Relaxed structures: Pnma Ca2GeO4(101) on P-6m2 InSe(0001)

1 cell of Ca2GeO4(101) on 6 of InSe(0001), with [010] along [1-100]; the film is strained by +3.0% and −3.4% in the plane and +0.1% along its normal. The learned potential PET-MAD placed the film on the substrate, for up to three pairs of terminations. DFT then relaxed up to 6 Å on each side of the interface, with the rest of the substrate held and the rest of the film rigid, and the same atoms of each slab alone.

The interface (32 Ca, 16 Ge, 48 In, 64 O and 48 Se atoms), relaxed in r2SCAN+rVV10:
208
Lattice="0 6.9732 0 -12.0779 0 0 0 0 64.8" pbc="T T F"
Se -12.073 0.007 6.614
Se -8.047 0.007 6.614
Se -4.021 0.007 6.614
Se -10.06 3.493 6.614
Se -6.034 3.493 6.614
Se -2.008 3.493 6.614
In -12.073 2.331 7.885
In -8.047 2.331 7.885
In -4.021 2.331 7.885
In -10.06 5.817 7.885
In -6.034 5.817 7.885
In -2.008 5.817 7.885
In -8.052 2.324 10.675
In -4.026 2.324 10.675
In 0 2.324 10.675
In -10.065 5.811 10.675
In -6.039 5.811 10.675
In -2.013 5.811 10.675
Se -8.052 0 11.943
Se -4.026 0 11.943
Se 0 0 11.943
Se -10.065 3.487 11.943
Se -6.039 3.487 11.943
Se -2.013 3.487 11.943
Se -10.065 1.162 15.064
Se -6.039 1.162 15.064
Se -2.013 1.162 15.064
Se -8.052 4.649 15.064
Se -4.026 4.649 15.064
Se 0 4.649 15.064
In -8.052 0 16.332
In -4.026 0 16.332
In 0 0 16.332
In -10.065 3.487 16.332
In -6.039 3.487 16.332
In -2.013 3.487 16.332
In -8.052 0 19.12
In -4.026 0 19.12
In 0 0 19.12
In -10.065 3.487 19.12
In -6.039 3.487 19.12
In -2.013 3.487 19.12
Se -10.065 1.162 20.388
Se -6.039 1.162 20.388
Se -2.013 1.162 20.388
Se -8.052 4.649 20.388
Se -4.026 4.649 20.388
Se 0 4.649 20.388
Se -8.052 0 23.51
Se -4.026 0 23.51
Se 0 0 23.51
Se -10.065 3.487 23.51
Se -6.039 3.487 23.51
Se -2.013 3.487 23.51
In -8.052 2.324 24.777
In -4.026 2.324 24.777
In 0 2.324 24.777
In -10.065 5.811 24.777
In -6.039 5.811 24.777
In -2.013 5.811 24.777
In -8.052 2.324 27.565
In -4.026 2.324 27.565
In 0 2.324 27.565
In -10.065 5.811 27.565
In -6.039 5.811 27.565
In -2.013 5.811 27.565
Se -8.052 0 28.833
Se -4.026 0 28.833
Se 0 0 28.833
Se -10.065 3.487 28.833
Se -6.039 3.487 28.833
Se -2.013 3.487 28.833
Se -10.065 1.162 31.955
Se -6.039 1.162 31.955
Se -2.013 1.162 31.955
Se -8.052 4.649 31.955
Se -4.026 4.649 31.955
Se 0 4.649 31.955
In -0.002 0.002 33.187
In -10.065 3.484 33.218
In -6.039 3.489 33.231
In -8.053 6.971 33.215
In -4.02 6.968 33.203
In -2.019 3.494 33.272
In -10.032 3.504 36.005
In -6.042 3.529 36.032
In -8.054 6.896 35.997
In -3.979 6.926 35.975
In -0.021 6.942 35.952
In -2.017 3.452 36.111
Se -6.018 1.134 37.199
Se -10.067 1.13 37.254
Se -1.998 1.118 37.311
Se -12.05 4.64 37.276
Se -8.062 4.622 37.349
Se -4.034 4.646 37.344
Ca -5.567 6.222 39.717
Ca -11.777 6.599 39.727
O -2.066 3.326 39.907
O -1.871 6.261 40.009
O -6.977 4.717 40.162
O -6.666 1.03 40.492
Ca -2.741 1.377 40.821
Ge -1.523 4.683 40.837
O -11.826 4.82 40.915
O -11.041 1.164 41.067
Ca -8.754 1.262 41.222
O -4.519 6.779 41.575
Ge -7.762 4.711 41.692
O -4.478 2.576 41.759
Ge -5.569 1.238 41.879
O -8.817 6.103 42.027
O -8.773 3.313 42.081
O -2.072 4.693 42.539
Ge -11.807 1.236 42.632
O -1.505 1.239 42.62
Ca -10.62 4.704 42.838
Ca -4.44 4.654 42.772
O -6.668 4.736 43.097
O -6.482 1.213 43.384
O -11.465 2.649 43.629
O -11.472 6.795 43.644
Ca -1.709 2.985 44.145
Ca -1.703 6.433 44.123
Ca -7.741 3.003 44.215
Ca -7.767 6.44 44.205
O -3.994 6.125 44.733
O -4.005 3.305 44.757
O -9.172 4.717 44.856
O -8.827 1.238 45.288
Ca -4.928 1.232 45.429
Ca -11.049 1.236 45.557
O -1.349 1.225 45.703
Ge -3.617 4.72 45.74
O -1.837 4.707 45.713
O -6.713 2.648 46.306
O -6.703 6.783 46.311
Ge -9.952 4.72 46.411
Ge -7.7 1.232 46.67
O -10.939 3.302 46.776
O -10.949 6.141 46.772
Ge -1.957 1.234 47.341
O -3.737 1.247 47.366
O -4.224 4.73 47.378
Ca -6.604 4.716 47.523
Ca -0.647 4.719 47.652
O -8.827 4.714 47.794
O -8.468 1.239 48.238
O -1.56 6.803 48.347
O -1.578 2.634 48.353
Ca -9.886 2.975 48.92
Ca -3.848 2.976 48.921
Ca -9.884 6.462 48.92
Ca -3.847 6.463 48.921
O -6.114 3.32 49.489
O -6.132 6.125 49.496
O -11.299 4.713 49.606
O -10.945 1.238 50.049
Ca -7.047 1.232 50.191
Ca -1.09 1.236 50.318
O -3.468 1.225 50.464
Ge -5.735 4.72 50.501
O -3.955 4.707 50.475
O -8.832 2.648 51.067
O -8.822 6.783 51.072
Ge -12.071 4.72 51.172
Ge -9.819 1.232 51.431
O -0.979 3.302 51.537
O -0.99 6.141 51.533
O -5.856 1.247 52.127
Ge -4.076 1.234 52.102
O -6.343 4.73 52.139
Ca -8.722 4.716 52.285
Ca -2.766 4.719 52.413
O -10.945 4.714 52.556
O -10.6 1.22 52.985
O -3.682 2.635 53.109
O -3.7 6.79 53.09
Ca -12.004 2.941 53.639
Ca -12.034 6.486 53.636
Ca -5.985 2.965 53.708
Ca -6.005 6.488 53.695
O -8.302 3.304 54.198
O -8.325 6.123 54.228
O -1.174 4.685 54.515
O -1.026 1.247 54.776
Ca -9.153 1.217 54.991
Ca -3.261 1.154 55.072
Ge -7.974 4.711 55.22
O -6.2 4.733 55.214
O -5.63 1.244 55.273
O -10.944 2.619 55.804
O -10.995 6.801 55.759
Ge -2.117 4.697 56.002
O -3.197 6.041 56.091
Ge -11.992 1.228 56.171
O -3.163 3.263 56.305
Ca -11.039 4.747 56.592
O -8.738 4.617 56.794
O -7.956 1.307 56.92
Ge -6.17 1.201 56.98
Ca -4.961 4.849 57.008
O -1.034 4.489 57.407
O -0.636 1.257 57.727
O -5.859 2.791 57.823
O -5.594 6.806 57.839
Ca -8.007 3.052 58.121
Ca -2.103 2.686 58.156

The strained slab of Pnma Ca2GeO4(101) alone (32 Ca, 16 Ge and 64 O atoms), relaxed in r2SCAN+rVV10:
112
Lattice="0 6.9732 0 -12.0779 0 0 0 0 32" pbc="T T F"
Ca -5.591 6.161 6.776
Ca -11.806 6.556 6.814
O -2.132 3.323 7.08
O -1.873 6.273 7.104
O -7.061 4.733 7.2
O -6.668 0.993 7.493
Ca -2.761 1.368 7.918
Ge -1.554 4.687 7.946
O -11.85 4.804 7.997
O -11.037 1.122 8.134
Ca -8.73 1.241 8.348
O -4.559 6.737 8.63
Ge -7.792 4.705 8.755
Ge -5.606 1.202 8.915
O -4.518 2.542 8.853
O -8.845 6.089 9.118
O -8.798 3.306 9.155
Ge -11.812 1.218 9.7
O -1.51 1.231 9.703
O -2.084 4.716 9.654
Ca -4.455 4.63 9.856
Ca -10.639 4.694 9.919
O -6.686 4.725 10.153
O -6.573 1.189 10.387
O -11.469 2.633 10.695
O -11.483 6.784 10.723
Ca -1.714 2.982 11.224
Ca -1.716 6.433 11.214
Ca -7.763 2.995 11.285
Ca -7.792 6.42 11.286
O -4.022 3.296 11.836
O -4.019 6.12 11.812
O -9.191 4.703 11.934
O -8.846 1.232 12.366
Ca -4.948 1.226 12.508
Ca -11.068 1.229 12.635
O -1.369 1.219 12.781
Ge -3.636 4.714 12.818
O -1.856 4.701 12.792
O -6.733 2.642 13.384
O -6.723 6.777 13.389
Ge -9.971 4.714 13.489
Ge -7.72 1.226 13.748
O -10.968 6.135 13.85
O -10.958 3.296 13.854
O -3.757 1.24 14.444
Ge -1.977 1.228 14.419
O -4.244 4.723 14.456
Ca -6.623 4.71 14.601
Ca -0.667 4.713 14.73
O -8.846 4.707 14.873
O -8.488 1.232 15.316
O -1.598 2.628 15.431
O -1.579 6.797 15.426
Ca -9.905 2.968 15.998
Ca -3.867 2.97 15.999
Ca -9.904 6.456 15.998
Ca -3.866 6.457 16
O -6.134 3.314 16.567
O -6.151 6.119 16.574
O -11.319 4.707 16.684
O -10.965 1.232 17.127
Ca -7.067 1.226 17.269
Ca -1.109 1.229 17.396
O -3.488 1.219 17.542
Ge -5.755 4.714 17.58
O -3.975 4.701 17.553
O -8.851 2.642 18.145
O -8.842 6.777 18.15
Ge -0.012 4.714 18.251
Ge -9.838 1.226 18.509
O -0.999 3.296 18.615
O -1.009 6.135 18.611
O -5.876 1.24 19.206
Ge -4.096 1.228 19.18
O -6.362 4.723 19.217
Ca -8.742 4.71 19.363
Ca -2.786 4.713 19.491
O -10.965 4.707 19.634
O -10.62 1.214 20.063
O -3.702 2.629 20.188
O -3.72 6.784 20.168
Ca -12.024 2.935 20.717
Ca -12.053 6.48 20.715
Ca -6.005 2.959 20.786
Ca -6.025 6.482 20.773
O -8.321 3.298 21.276
O -8.345 6.117 21.306
O -1.194 4.679 21.593
O -1.045 1.241 21.854
Ca -9.172 1.211 22.069
Ca -3.28 1.148 22.151
Ge -7.993 4.705 22.298
O -6.22 4.727 22.292
O -5.65 1.238 22.351
O -11.014 6.795 22.837
O -10.964 2.613 22.882
Ge -2.137 4.69 23.08
Ge -12.011 1.222 23.249
O -3.216 6.035 23.169
O -3.183 3.257 23.383
Ca -11.059 4.741 23.67
O -8.757 4.611 23.872
O -7.976 1.3 23.998
Ge -6.189 1.195 24.058
Ca -4.981 4.843 24.087
O -1.053 4.483 24.485
O -0.655 1.251 24.806
O -5.878 2.785 24.901
O -5.613 6.8 24.917
Ca -2.122 2.68 25.234
Ca -8.027 3.046 25.199
